Relaxed structures: P63/mmc Co(10-10) on P42/mnm MoO2(100)

4 cells of Co(10-10) on 3 of MoO2(100), with [1-210] along [010]; the film is strained by +1.4% and −0.4% in the plane and −0.5% along its normal. The learned potential PET-MAD placed the film on the substrate, for up to three pairs of terminations. DFT then relaxed up to 6 Å on each side of the interface, with the rest of the substrate held and the rest of the film rigid, and the same atoms of each slab alone.

The interface (Co48Mo15O30), relaxed in r2SCAN+rVV10:
93
Lattice="0 4.912 0 -8.1171 0 0 0 0 38.4" pbc="T T F"
O -6.77 0.172 6.959
O -4.064 0.172 6.959
O -1.359 0.172 6.959
Mo -5.415 0.019 8.299
Mo -2.71 0.019 8.299
Mo -0.004 0.019 8.299
O -6.766 3.776 9.171
O -4.06 3.776 9.171
O -1.354 3.776 9.171
O -5.411 1.397 9.543
O -2.705 1.397 9.543
O 0.001 1.397 9.543
Mo -6.765 2.443 10.715
Mo -4.059 2.443 10.715
Mo -1.354 2.443 10.715
O -5.412 3.531 11.719
O -2.707 3.531 11.719
O -0.001 3.531 11.719
O -6.764 1.068 12.04
O -4.058 1.068 12.04
O -1.353 1.068 12.04
Mo -5.411 0 13.132
Mo -2.706 0 13.132
Mo 0 0 13.132
O -1.357 3.825 14.12
O -6.743 3.815 14.154
O -4.074 3.809 14.15
O -5.412 1.331 14.518
O -2.738 1.386 14.54
O -8.088 1.395 14.551
Mo -1.362 2.487 15.514
Mo -6.637 2.461 15.617
Mo -4.178 2.464 15.617
O -8.105 3.574 16.473
O -2.719 3.587 16.477
O -5.409 3.683 16.602
O -1.353 1.204 16.987
O -6.751 1.12 17.083
O -4.065 1.123 17.085
Mo -2.549 4.871 17.948
Mo -0.151 4.872 17.942
Mo -5.408 0.021 18.166
O -1.35 3.482 18.774
O -6.827 3.642 18.814
O -3.991 3.639 18.813
Co -7.433 2.343 20.093
Co -3.407 2.34 20.095
Co -7.268 4.899 20.193
Co -3.567 4.897 20.195
Co -1.36 3.596 20.737
Co -1.359 1.076 20.75
Co -5.418 1.208 20.902
Co -5.419 3.582 20.982
Co -7.5 3.593 22.216
Co -3.338 3.592 22.217
Co -7.464 1.163 22.266
Co -3.374 1.162 22.267
Co -1.36 2.383 22.928
Co -1.361 4.836 22.946
Co -5.419 2.376 23.031
Co -5.419 4.837 22.99
Co -7.454 2.391 24.378
Co -3.383 2.391 24.379
Co -7.449 4.843 24.372
Co -3.388 4.842 24.373
Co -5.419 1.161 25.117
Co -1.36 1.16 25.082
Co -5.419 3.619 25.118
Co -1.36 3.612 25.086
Co -7.448 1.162 26.509
Co -3.389 1.162 26.509
Co -7.448 3.618 26.509
Co -3.389 3.618 26.509
Co -5.418 2.39 27.217
Co -1.36 2.39 27.217
Co -5.418 4.846 27.217
Co -1.36 4.846 27.217
Co -7.448 2.39 28.633
Co -3.389 2.39 28.633
Co -7.448 4.846 28.633
Co -3.389 4.846 28.633
Co -5.418 1.162 29.341
Co -1.36 1.162 29.341
Co -5.418 3.618 29.341
Co -1.36 3.618 29.341
Co -7.448 1.162 30.758
Co -3.389 1.162 30.758
Co -7.448 3.618 30.758
Co -3.389 3.618 30.758
Co -5.418 2.39 31.466
Co -1.36 2.39 31.466
Co -5.418 4.846 31.466
Co -1.36 4.846 31.466

The strained slab of P63/mmc Co(10-10) alone (Co48), relaxed in r2SCAN+rVV10:
48
Lattice="0 4.912 0 -8.1171 0 0 0 0 25.6" pbc="T T F"
Co -7.447 2.409 7.211
Co -3.389 2.409 7.211
Co -7.447 4.864 7.211
Co -3.389 4.864 7.211
Co -5.418 1.181 7.824
Co -1.359 1.181 7.824
Co -5.418 3.636 7.824
Co -1.359 3.636 7.824
Co -7.447 1.181 9.246
Co -3.389 1.181 9.246
Co -7.447 3.636 9.246
Co -3.389 3.636 9.246
Co -5.418 2.409 9.96
Co -1.359 2.409 9.96
Co -5.418 4.864 9.96
Co -1.359 4.864 9.96
Co -7.447 2.409 11.382
Co -3.389 2.409 11.382
Co -7.447 4.864 11.382
Co -3.389 4.864 11.382
Co -5.418 1.181 12.095
Co -1.359 1.181 12.095
Co -5.418 3.636 12.095
Co -1.359 3.636 12.095
Co -7.447 1.181 13.508
Co -3.389 1.181 13.508
Co -7.447 3.636 13.508
Co -3.389 3.636 13.508
Co -5.418 2.409 14.216
Co -1.359 2.409 14.216
Co -5.418 4.864 14.216
Co -1.359 4.864 14.216
Co -7.447 2.409 15.632
Co -3.389 2.409 15.632
Co -7.447 4.864 15.632
Co -3.389 4.864 15.632
Co -5.418 1.181 16.341
Co -1.359 1.181 16.341
Co -5.418 3.636 16.341
Co -1.359 3.636 16.341
Co -7.447 1.181 17.757
Co -3.389 1.181 17.757
Co -7.447 3.636 17.757
Co -3.389 3.636 17.757
Co -5.418 2.409 18.465
Co -1.359 2.409 18.465
Co -5.418 4.864 18.465
Co -1.359 4.864 18.465
